Relaxed structures from a DFT study of Cu at the coincidence interface of Mo(110) with Ta-terminated WC-type TaN(0001)

They can include metastable forms and reference structures, such as a clean host or a free molecule. Learned potentials proposed many of the starting structures, and made any amorphous part.

A slab (CuMo90N42Ta56), relaxed in r2SCAN with the first 43 atoms held:
189
Lattice="0 7.7175 0 -13.6428 0 0 0 0 35.09" pbc="T T F"
N -2.921 0.584 13.675
N -5.828 1.098 13.682
N -8.746 1.564 13.696
N -11.68 2.104 13.707
N -0.978 2.755 13.675
N -3.889 3.339 13.678
N -6.8 3.826 13.684
N -9.723 4.302 13.704
N -12.662 4.89 13.697
N -1.952 5.534 13.675
N -4.857 6.083 13.681
N -7.773 6.551 13.688
N -10.701 7.053 13.709
N 0 7.683 13.682
Ta -1.297 1.133 15.141
Ta -12.984 3.204 15.148
Ta -2.275 3.939 15.149
Ta -0.32 6.031 15.143
Ta -11.999 0.39 15.154
Ta -4.219 1.757 15.163
Ta -7.124 2.152 15.162
Ta -10.029 2.562 15.171
Ta -5.192 4.478 15.163
Ta -8.088 4.849 15.164
Ta -11.01 5.319 15.166
Ta -3.247 6.723 15.158
Ta -6.16 7.177 15.162
Ta -9.056 7.554 15.168
Mo -5.319 0.777 17.499
Mo -13.533 0.854 17.535
Mo -8.064 0.914 17.482
Mo -10.793 0.975 17.549
Mo -6.231 3.389 17.485
Mo -0.805 3.413 17.541
Mo -8.98 3.528 17.492
Mo -4.416 5.9 17.528
Mo -7.147 6.01 17.481
Mo -9.89 6.125 17.516
Mo -2.626 0.784 17.587
Mo -3.522 3.332 17.566
Mo -11.696 3.512 17.573
Mo -12.614 6.034 17.56
Mo -1.721 5.962 17.573
Cu -8.748 1.636 4.58
Ta -12.003 0.516 6.498
Ta -1.282 1.072 6.501
Ta -4.207 1.624 6.502
Ta -7.101 2.176 6.502
Ta -10.086 2.735 6.505
Ta -12.98 3.274 6.508
Ta -2.257 3.832 6.498
Ta -5.182 4.381 6.503
Ta -8.11 4.916 6.5
Ta -11.033 5.473 6.512
Ta -0.31 6.036 6.503
Ta -3.236 6.586 6.499
Ta -6.165 7.132 6.495
Ta -9.088 7.645 6.501
N -2.908 0.523 7.967
N -5.824 1.068 7.971
N -8.758 1.612 7.96
N -11.691 2.167 7.977
N -0.964 2.726 7.97
N -3.883 3.281 7.968
N -6.801 3.829 7.973
N -9.735 4.374 7.979
N -12.659 4.924 7.976
N -1.937 5.485 7.968
N -4.861 6.038 7.966
N -7.78 6.566 7.97
N -10.713 7.12 7.977
N -13.627 7.685 7.969
Ta -12.007 0.507 9.383
Ta -1.288 1.07 9.377
Ta -4.212 1.625 9.378
Ta -7.136 2.165 9.379
Ta -10.057 2.707 9.384
Ta -12.983 3.266 9.384
Ta -2.264 3.83 9.377
Ta -5.187 4.38 9.379
Ta -8.11 4.917 9.383
Ta -11.033 5.465 9.389
Ta -0.314 6.027 9.38
Ta -3.238 6.588 9.376
Ta -6.161 7.131 9.378
Ta -9.084 7.672 9.381
N -2.913 0.534 10.819
N -5.835 1.074 10.823
N -8.758 1.602 10.828
N -11.682 2.153 10.831
N -0.965 2.729 10.822
N -3.887 3.29 10.821
N -6.809 3.822 10.825
N -9.732 4.354 10.834
N -12.658 4.917 10.829
N -1.939 5.492 10.82
N -4.861 6.043 10.821
N -7.783 6.57 10.827
N -10.707 7.111 10.833
N -13.632 7.681 10.824
Ta -12.009 0.488 12.272
Ta -1.292 1.083 12.262
Ta -4.215 1.648 12.265
Ta -7.134 2.165 12.269
Ta -10.059 2.683 12.276
Ta -12.984 3.258 12.27
Ta -2.267 3.85 12.262
Ta -5.188 4.398 12.267
Ta -8.109 4.907 12.272
Ta -11.034 5.441 12.277
Ta -0.317 6.031 12.266
Ta -3.241 6.611 12.264
Ta -6.161 7.142 12.267
Ta -9.083 7.651 12.274
Mo -4.436 2.126 19.746
Mo -9.879 2.174 19.735
Mo -7.158 2.153 19.709
Mo -10.792 4.747 19.747
Mo -8.065 4.736 19.712
Mo -5.345 4.705 19.73
Mo -8.971 7.315 19.721
Mo -6.251 7.286 19.715
Mo -1.696 2.13 19.784
Mo -12.621 2.165 19.781
Mo -13.529 4.726 19.797
Mo -2.609 4.696 19.77
Mo -11.708 7.318 19.762
Mo -3.524 7.267 19.759
Mo -0.79 7.286 19.798
Mo -13.523 0.863 21.992
Mo -10.792 0.871 21.975
Mo -8.07 0.867 21.955
Mo -5.348 0.854 21.962
Mo -2.621 0.858 21.989
Mo -11.699 3.44 21.984
Mo -8.977 3.444 21.96
Mo -6.257 3.431 21.956
Mo -3.53 3.426 21.981
Mo -0.796 3.435 21.993
Mo -12.609 6.009 21.989
Mo -9.884 6.018 21.967
Mo -7.164 6.008 21.954
Mo -4.439 5.997 21.971
Mo -1.71 6.006 21.993
Mo -12.615 2.149 24.214
Mo -9.885 2.15 24.204
Mo -1.704 2.149 24.215
Mo -7.161 2.151 24.199
Mo -4.437 2.151 24.205
Mo -13.525 4.722 24.215
Mo -10.795 4.722 24.209
Mo -8.068 4.723 24.198
Mo -5.346 4.724 24.201
Mo -2.616 4.722 24.214
Mo -11.705 7.295 24.213
Mo -8.976 7.295 24.2
Mo -6.254 7.296 24.2
Mo -3.527 7.295 24.21
Mo -0.793 7.294 24.215
Mo -10.794 0.862 26.448
Mo -8.07 0.863 26.442
Mo -5.346 0.862 26.444
Mo -8.977 3.435 26.444
Mo -6.254 3.434 26.442
Mo -3.529 3.435 26.448
Mo -9.885 6.007 26.446
Mo -7.162 6.007 26.441
Mo -4.438 6.007 26.446
Mo -13.527 0.862 26.454
Mo -2.618 0.863 26.45
Mo -11.704 3.434 26.451
Mo -0.795 3.435 26.453
Mo -12.615 6.007 26.453
Mo -1.707 6.007 26.452
Mo -12.617 2.146 28.575
Mo -9.886 2.145 28.573
Mo -7.161 2.148 28.571
Mo -4.435 2.154 28.574
Mo -1.705 2.153 28.576
Mo -13.527 4.721 28.576
Mo -10.795 4.717 28.574
Mo -8.069 4.719 28.571
Mo -5.344 4.726 28.572
Mo -2.614 4.726 28.575
Mo -11.706 7.29 28.574
Mo -8.978 7.29 28.572
Mo -6.252 7.296 28.571
Mo -3.525 7.299 28.575
Mo -0.795 7.296 28.576

A slab (CuMo90N42Ta56), relaxed in r2SCAN with the first 43 atoms held:
189
Lattice="0 7.7175 0 -13.6428 0 0 0 0 35.09" pbc="T T F"
N -2.921 0.584 13.675
N -5.828 1.098 13.682
N -8.746 1.564 13.696
N -11.68 2.104 13.707
N -0.978 2.755 13.675
N -3.889 3.339 13.678
N -6.8 3.826 13.684
N -9.723 4.302 13.704
N -12.662 4.89 13.697
N -1.952 5.534 13.675
N -4.857 6.083 13.681
N -7.773 6.551 13.688
N -10.701 7.053 13.709
N 0 7.683 13.682
Ta -1.297 1.133 15.141
Ta -12.984 3.204 15.148
Ta -2.275 3.939 15.149
Ta -0.32 6.031 15.143
Ta -11.999 0.39 15.154
Ta -4.219 1.757 15.163
Ta -7.124 2.152 15.162
Ta -10.029 2.562 15.171
Ta -5.192 4.478 15.163
Ta -8.088 4.849 15.164
Ta -11.01 5.319 15.166
Ta -3.247 6.723 15.158
Ta -6.16 7.177 15.162
Ta -9.056 7.554 15.168
Mo -5.319 0.777 17.499
Mo -13.533 0.854 17.535
Mo -8.064 0.914 17.482
Mo -10.793 0.975 17.549
Mo -6.231 3.389 17.485
Mo -0.805 3.413 17.541
Mo -8.98 3.528 17.492
Mo -4.416 5.9 17.528
Mo -7.147 6.01 17.481
Mo -9.89 6.125 17.516
Mo -2.626 0.784 17.587
Mo -3.522 3.332 17.566
Mo -11.696 3.512 17.573
Mo -12.614 6.034 17.56
Mo -1.721 5.962 17.573
Cu -13.614 7.706 4.577
Ta -11.97 0.52 6.503
Ta -1.315 1.088 6.498
Ta -4.212 1.626 6.504
Ta -7.132 2.174 6.503
Ta -10.052 2.72 6.509
Ta -12.98 3.264 6.498
Ta -2.263 3.827 6.505
Ta -5.186 4.385 6.502
Ta -8.109 4.925 6.505
Ta -11.034 5.473 6.5
Ta -0.315 5.995 6.496
Ta -3.235 6.587 6.492
Ta -6.157 7.135 6.503
Ta -9.079 7.68 6.508
N -2.922 0.525 7.97
N -5.838 1.071 7.971
N -8.756 1.615 7.976
N -11.673 2.17 7.976
N -0.965 2.73 7.972
N -3.891 3.28 7.971
N -6.81 3.825 7.972
N -9.733 4.372 7.973
N -12.651 4.912 7.969
N -1.944 5.479 7.969
N -4.858 6.036 7.967
N -7.781 6.577 7.974
N -10.696 7.122 7.977
N -13.629 7.681 7.955
Ta -12.007 0.505 9.381
Ta -1.287 1.069 9.375
Ta -4.215 1.625 9.379
Ta -7.137 2.167 9.382
Ta -10.058 2.709 9.387
Ta -12.981 3.265 9.381
Ta -2.264 3.829 9.379
Ta -5.188 4.38 9.379
Ta -8.11 4.919 9.383
Ta -11.032 5.464 9.384
Ta -0.313 6.028 9.375
Ta -3.238 6.588 9.375
Ta -6.162 7.132 9.38
Ta -9.084 7.671 9.386
N -2.913 0.533 10.819
N -5.835 1.074 10.824
N -8.758 1.602 10.833
N -11.682 2.153 10.83
N -0.964 2.728 10.821
N -3.888 3.29 10.821
N -6.809 3.823 10.826
N -9.733 4.355 10.833
N -12.657 4.916 10.826
N -1.939 5.492 10.819
N -4.861 6.043 10.821
N -7.783 6.57 10.829
N -10.707 7.11 10.832
N -13.632 7.68 10.82
Ta -12.009 0.488 12.271
Ta -1.292 1.083 12.261
Ta -4.215 1.648 12.266
Ta -7.134 2.166 12.27
Ta -10.059 2.683 12.277
Ta -12.984 3.258 12.269
Ta -2.267 3.85 12.262
Ta -5.188 4.398 12.267
Ta -8.109 4.907 12.272
Ta -11.035 5.441 12.276
Ta -0.317 6.03 12.264
Ta -3.241 6.611 12.263
Ta -6.16 7.142 12.268
Ta -9.084 7.651 12.275
Mo -4.436 2.126 19.746
Mo -9.879 2.174 19.735
Mo -7.158 2.153 19.708
Mo -10.792 4.748 19.747
Mo -8.064 4.737 19.712
Mo -5.345 4.706 19.73
Mo -8.971 7.316 19.721
Mo -6.251 7.287 19.715
Mo -1.696 2.13 19.784
Mo -12.621 2.166 19.781
Mo -13.529 4.727 19.797
Mo -2.608 4.696 19.769
Mo -11.708 7.318 19.762
Mo -3.524 7.268 19.759
Mo -0.79 7.286 19.798
Mo -13.523 0.864 21.992
Mo -10.791 0.872 21.975
Mo -8.07 0.868 21.955
Mo -5.348 0.855 21.962
Mo -2.621 0.858 21.989
Mo -11.698 3.441 21.983
Mo -8.976 3.444 21.96
Mo -6.256 3.432 21.956
Mo -3.53 3.426 21.981
Mo -0.796 3.436 21.993
Mo -12.608 6.01 21.989
Mo -9.884 6.019 21.967
Mo -7.163 6.009 21.954
Mo -4.439 5.998 21.971
Mo -1.71 6.007 21.993
Mo -12.614 2.15 24.214
Mo -9.884 2.151 24.204
Mo -7.16 2.152 24.198
Mo -4.436 2.152 24.204
Mo -1.704 2.15 24.215
Mo -13.524 4.723 24.215
Mo -10.794 4.723 24.209
Mo -8.067 4.724 24.198
Mo -5.345 4.725 24.201
Mo -2.615 4.723 24.213
Mo -11.704 7.296 24.213
Mo -8.975 7.296 24.2
Mo -6.253 7.297 24.199
Mo -3.526 7.296 24.209
Mo -0.792 7.295 24.215
Mo -10.793 0.863 26.448
Mo -8.069 0.864 26.441
Mo -5.345 0.863 26.443
Mo -2.618 0.864 26.45
Mo -8.976 3.437 26.443
Mo -6.253 3.436 26.441
Mo -3.528 3.436 26.448
Mo -9.884 6.009 26.445
Mo -7.161 6.009 26.44
Mo -4.437 6.008 26.446
Mo -13.526 0.863 26.453
Mo -11.703 3.436 26.45
Mo -0.795 3.436 26.453
Mo -12.614 6.008 26.452
Mo -1.706 6.009 26.451
Mo -12.616 2.148 28.575
Mo -9.885 2.146 28.573
Mo -7.16 2.15 28.57
Mo -4.434 2.155 28.574
Mo -1.704 2.154 28.575
Mo -13.527 4.722 28.575
Mo -10.794 4.719 28.574
Mo -8.068 4.72 28.571
Mo -5.343 4.727 28.572
Mo -2.613 4.727 28.575
Mo -11.705 7.291 28.574
Mo -8.976 7.292 28.572
Mo -6.251 7.298 28.571
Mo -3.524 7.3 28.574
Mo -0.794 7.297 28.575

A slab (CuMo89N42Ta56), relaxed in r2SCAN with the first 43 atoms held:
188
Lattice="0 7.7175 0 -13.6428 0 0 0 0 35.09" pbc="T T F"
N -2.921 0.584 13.675
N -5.828 1.098 13.682
N -8.746 1.564 13.696
N -11.68 2.104 13.707
N -0.978 2.755 13.675
N -3.889 3.339 13.678
N -6.8 3.826 13.684
N -9.723 4.302 13.704
N -12.662 4.89 13.697
N -1.952 5.534 13.675
N -4.857 6.083 13.681
N -7.773 6.551 13.688
N -10.701 7.053 13.709
N 0 7.683 13.682
Ta -1.297 1.133 15.141
Ta -12.984 3.204 15.148
Ta -2.275 3.939 15.149
Ta -0.32 6.031 15.143
Ta -11.999 0.39 15.154
Ta -4.219 1.757 15.163
Ta -7.124 2.152 15.162
Ta -10.029 2.562 15.171
Ta -5.192 4.478 15.163
Ta -8.088 4.849 15.164
Ta -11.01 5.319 15.166
Ta -3.247 6.723 15.158
Ta -6.16 7.177 15.162
Ta -9.056 7.554 15.168
Mo -5.319 0.777 17.499
Mo -13.533 0.854 17.535
Mo -8.064 0.914 17.482
Mo -10.793 0.975 17.549
Mo -6.231 3.389 17.485
Mo -0.805 3.413 17.541
Mo -8.98 3.528 17.492
Mo -4.416 5.9 17.528
Mo -7.147 6.01 17.481
Mo -9.89 6.125 17.516
Mo -2.626 0.784 17.587
Mo -3.522 3.332 17.566
Mo -11.696 3.512 17.573
Mo -12.614 6.034 17.56
Mo -1.721 5.962 17.573
Ta -12.003 0.514 6.506
Ta -1.284 1.071 6.501
Ta -4.21 1.624 6.501
Ta -7.134 2.171 6.505
Ta -10.056 2.718 6.508
Ta -12.978 3.272 6.505
Ta -2.259 3.829 6.5
Ta -5.185 4.38 6.502
Ta -8.108 4.925 6.506
Ta -11.029 5.474 6.508
Ta -0.309 6.031 6.503
Ta -3.235 6.586 6.5
Ta -6.159 7.134 6.503
Ta -9.082 7.68 6.507
N -2.911 0.524 7.968
N -5.835 1.071 7.971
N -8.758 1.614 7.976
N -11.68 2.165 7.976
N -0.961 2.725 7.97
N -3.886 3.28 7.968
N -6.809 3.824 7.972
N -9.732 4.369 7.977
N -12.655 4.924 7.974
N -1.936 5.484 7.969
N -4.86 6.035 7.969
N -7.784 6.577 7.974
N -10.706 7.125 7.977
N -13.629 7.683 7.972
Ta -12.007 0.506 9.383
Ta -1.288 1.07 9.377
Ta -4.213 1.625 9.377
Ta -7.136 2.166 9.381
Ta -10.059 2.708 9.386
Ta -12.982 3.266 9.381
Ta -2.263 3.829 9.376
Ta -5.187 4.379 9.378
Ta -8.11 4.918 9.383
Ta -11.033 5.465 9.385
Ta -0.314 6.027 9.379
Ta -3.238 6.587 9.376
Ta -6.162 7.132 9.38
Ta -9.085 7.671 9.385
N -2.914 0.534 10.819
N -5.835 1.074 10.823
N -8.758 1.602 10.832
N -11.682 2.153 10.831
N -0.964 2.729 10.821
N -3.887 3.29 10.819
N -6.809 3.822 10.826
N -9.733 4.354 10.833
N -12.657 4.916 10.827
N -1.939 5.492 10.819
N -4.861 6.042 10.821
N -7.783 6.57 10.829
N -10.707 7.111 10.833
N -13.632 7.681 10.823
Ta -12.009 0.488 12.272
Ta -1.292 1.083 12.262
Ta -4.215 1.648 12.265
Ta -7.134 2.166 12.27
Ta -10.059 2.683 12.277
Ta -12.984 3.258 12.269
Ta -2.267 3.85 12.262
Ta -5.188 4.398 12.267
Ta -8.109 4.907 12.272
Ta -11.034 5.441 12.276
Ta -0.317 6.03 12.265
Ta -3.241 6.611 12.264
Ta -6.161 7.142 12.268
Ta -9.084 7.651 12.275
Mo -4.434 2.131 19.747
Mo -9.875 2.178 19.735
Mo -7.155 2.158 19.71
Mo -8.06 4.743 19.713
Mo -5.34 4.71 19.73
Mo -10.789 4.752 19.747
Mo -8.97 7.321 19.719
Mo -6.247 7.291 19.716
Mo -1.694 2.135 19.785
Mo -12.62 2.169 19.782
Mo -13.525 4.73 19.796
Mo -2.606 4.702 19.77
Mo -11.706 7.322 19.761
Mo -3.523 7.273 19.759
Mo -0.788 7.29 19.799
Mo -7.161 6.017 21.948
Mo -13.517 0.873 21.991
Mo -10.785 0.88 21.975
Mo -8.064 0.874 21.956
Mo -5.341 0.865 21.966
Mo -2.615 0.869 21.987
Mo -6.251 3.44 21.954
Mo -3.525 3.435 21.985
Mo -0.792 3.446 21.994
Mo -11.693 3.451 21.983
Mo -8.973 3.454 21.958
Mo -12.603 6.018 21.987
Mo -9.879 6.027 21.964
Mo -4.433 6.007 21.974
Mo -1.702 6.018 21.987
Mo -12.607 2.162 24.21
Mo -9.878 2.164 24.2
Mo -7.155 2.169 24.195
Mo -4.429 2.165 24.199
Mo -1.693 2.159 24.214
Mo -13.518 4.734 24.215
Mo -10.787 4.737 24.206
Mo -8.053 4.737 24.202
Mo -5.341 4.742 24.198
Mo -2.606 4.733 24.212
Mo -11.697 7.307 24.209
Mo -8.966 7.311 24.199
Mo -6.247 7.312 24.198
Mo -3.515 7.305 24.208
Mo -0.792 7.308 24.219
Mo -13.517 0.872 26.443
Mo -10.786 0.882 26.448
Mo -8.059 0.887 26.443
Mo -5.348 0.861 26.405
Mo -8.967 3.459 26.432
Mo -3.506 3.473 26.409
Mo -12.607 6.022 26.448
Mo -9.874 6.026 26.441
Mo -7.149 6.028 26.439
Mo -4.427 6.024 26.447
Mo -2.638 0.895 26.469
Mo -11.693 3.448 26.45
Mo -6.216 3.436 26.46
Mo -0.786 3.444 26.455
Mo -1.699 6.021 26.452
Cu -4.424 2.167 28.523
Mo -1.639 2.134 28.566
Mo -12.615 2.162 28.578
Mo -9.863 2.167 28.576
Mo -7.204 2.204 28.563
Mo -13.527 4.741 28.559
Mo -10.776 4.718 28.565
Mo -8.042 4.748 28.568
Mo -2.643 4.716 28.554
Mo -5.375 4.786 28.558
Mo -11.7 7.328 28.565
Mo -8.954 7.309 28.556
Mo -6.204 7.342 28.55
Mo -3.473 7.274 28.564
Mo -0.803 7.304 28.573

A slab (CuMo89N42Ta56), relaxed in r2SCAN with the first 43 atoms held:
188
Lattice="0 7.7175 0 -13.6428 0 0 0 0 35.09" pbc="T T F"
N -2.921 0.584 13.675
N -5.828 1.098 13.682
N -8.746 1.564 13.696
N -11.68 2.104 13.707
N -0.978 2.755 13.675
N -3.889 3.339 13.678
N -6.8 3.826 13.684
N -9.723 4.302 13.704
N -12.662 4.89 13.697
N -1.952 5.534 13.675
N -4.857 6.083 13.681
N -7.773 6.551 13.688
N -10.701 7.053 13.709
N 0 7.683 13.682
Ta -1.297 1.133 15.141
Ta -12.984 3.204 15.148
Ta -2.275 3.939 15.149
Ta -0.32 6.031 15.143
Ta -11.999 0.39 15.154
Ta -4.219 1.757 15.163
Ta -7.124 2.152 15.162
Ta -10.029 2.562 15.171
Ta -5.192 4.478 15.163
Ta -8.088 4.849 15.164
Ta -11.01 5.319 15.166
Ta -3.247 6.723 15.158
Ta -6.16 7.177 15.162
Ta -9.056 7.554 15.168
Mo -5.319 0.777 17.499
Mo -13.533 0.854 17.535
Mo -8.064 0.914 17.482
Mo -10.793 0.975 17.549
Mo -6.231 3.389 17.485
Mo -0.805 3.413 17.541
Mo -8.98 3.528 17.492
Mo -4.416 5.9 17.528
Mo -7.147 6.01 17.481
Mo -9.89 6.125 17.516
Mo -2.626 0.784 17.587
Mo -3.522 3.332 17.566
Mo -11.696 3.512 17.573
Mo -12.614 6.034 17.56
Mo -1.721 5.962 17.573
Cu -3.874 3.3 4.575
Ta -12.005 0.514 6.505
Ta -1.289 1.069 6.494
Ta -4.216 1.589 6.494
Ta -7.134 2.172 6.497
Ta -10.054 2.719 6.508
Ta -12.974 3.272 6.505
Ta -2.226 3.834 6.497
Ta -5.215 4.396 6.499
Ta -8.11 4.927 6.509
Ta -11.027 5.477 6.506
Ta -0.306 6.032 6.504
Ta -3.237 6.577 6.494
Ta -6.163 7.132 6.508
Ta -9.083 7.685 6.507
N -2.907 0.512 7.964
N -5.842 1.066 7.971
N -8.756 1.615 7.973
N -11.678 2.164 7.975
N -0.95 2.722 7.97
N -3.885 3.277 7.952
N -6.82 3.826 7.974
N -9.735 4.369 7.977
N -12.652 4.925 7.974
N -1.928 5.488 7.969
N -4.863 6.04 7.971
N -7.789 6.578 7.977
N -10.707 7.126 7.976
N -13.63 7.686 7.968
Ta -12.007 0.507 9.383
Ta -1.288 1.069 9.375
Ta -4.212 1.626 9.373
Ta -7.136 2.167 9.381
Ta -10.058 2.708 9.386
Ta -12.981 3.266 9.383
Ta -2.263 3.828 9.373
Ta -5.186 4.378 9.376
Ta -8.112 4.918 9.386
Ta -11.034 5.465 9.386
Ta -0.313 6.027 9.38
Ta -3.237 6.586 9.376
Ta -6.163 7.132 9.383
Ta -9.085 7.671 9.386
N -2.913 0.533 10.817
N -5.835 1.075 10.823
N -8.757 1.602 10.832
N -11.682 2.153 10.831
N -0.964 2.728 10.82
N -3.887 3.289 10.816
N -6.808 3.822 10.826
N -9.733 4.355 10.834
N -12.657 4.916 10.829
N -1.939 5.491 10.819
N -4.861 6.041 10.821
N -7.784 6.57 10.83
N -10.708 7.111 10.833
N -13.632 7.682 10.823
Ta -12.009 0.488 12.272
Ta -1.293 1.083 12.261
Ta -4.214 1.648 12.263
Ta -7.134 2.166 12.27
Ta -10.059 2.683 12.277
Ta -12.984 3.258 12.269
Ta -2.267 3.85 12.261
Ta -5.187 4.397 12.265
Ta -8.109 4.907 12.273
Ta -11.035 5.441 12.277
Ta -0.317 6.03 12.265
Ta -3.241 6.611 12.263
Ta -6.16 7.142 12.268
Ta -9.084 7.651 12.275
Mo -4.436 2.127 19.747
Mo -9.876 2.175 19.734
Mo -7.156 2.155 19.709
Mo -10.79 4.748 19.745
Mo -8.061 4.739 19.713
Mo -5.342 4.706 19.73
Mo -8.971 7.318 19.718
Mo -6.249 7.287 19.716
Mo -1.696 2.132 19.785
Mo -12.622 2.167 19.781
Mo -13.528 4.727 19.795
Mo -2.609 4.698 19.771
Mo -11.709 7.32 19.759
Mo -3.525 7.269 19.759
Mo -0.792 7.286 19.799
Mo -7.162 6.01 21.948
Mo -13.522 0.866 21.991
Mo -10.789 0.873 21.972
Mo -8.064 0.866 21.956
Mo -5.344 0.858 21.966
Mo -2.622 0.863 21.987
Mo -11.698 3.443 21.98
Mo -8.975 3.446 21.958
Mo -6.252 3.432 21.954
Mo -3.53 3.427 21.985
Mo -0.799 3.44 21.994
Mo -12.606 6.01 21.983
Mo -9.884 6.02 21.961
Mo -4.437 6 21.977
Mo -1.708 6.011 21.987
Mo -12.613 2.152 24.206
Mo -9.883 2.153 24.195
Mo -7.16 2.156 24.196
Mo -4.434 2.154 24.212
Mo -1.7 2.152 24.214
Mo -13.524 4.725 24.212
Mo -10.793 4.725 24.2
Mo -8.061 4.729 24.189
Mo -5.346 4.729 24.2
Mo -2.62 4.713 24.222
Mo -11.702 7.299 24.203
Mo -8.972 7.299 24.197
Mo -6.245 7.31 24.208
Mo -3.521 7.298 24.209
Mo -0.796 7.295 24.206
Mo -13.523 0.858 26.431
Mo -10.792 0.871 26.446
Mo -8.066 0.869 26.441
Mo -5.338 0.868 26.447
Mo -11.699 3.434 26.448
Mo -8.975 3.447 26.42
Mo -6.231 3.422 26.441
Mo -12.61 6.014 26.441
Mo -9.885 6.009 26.434
Mo -7.156 6.016 26.43
Mo -4.434 6.011 26.44
Mo -1.707 6.008 26.443
Mo -2.637 0.884 26.451
Mo -3.53 3.439 26.454
Mo -0.793 3.436 26.453
Mo -1.624 2.15 28.544
Mo -7.233 2.157 28.54
Mo -5.364 4.758 28.53
Mo -2.613 4.792 28.532
Mo -6.25 7.238 28.527
Mo -3.501 7.274 28.535
Mo -9.845 2.14 28.571
Mo -12.649 2.159 28.573
Mo -10.784 4.687 28.563
Mo -8.065 4.709 28.555
Mo -13.511 4.759 28.559
Mo -11.709 7.328 28.563
Mo -8.987 7.262 28.557
Mo -0.794 7.313 28.561
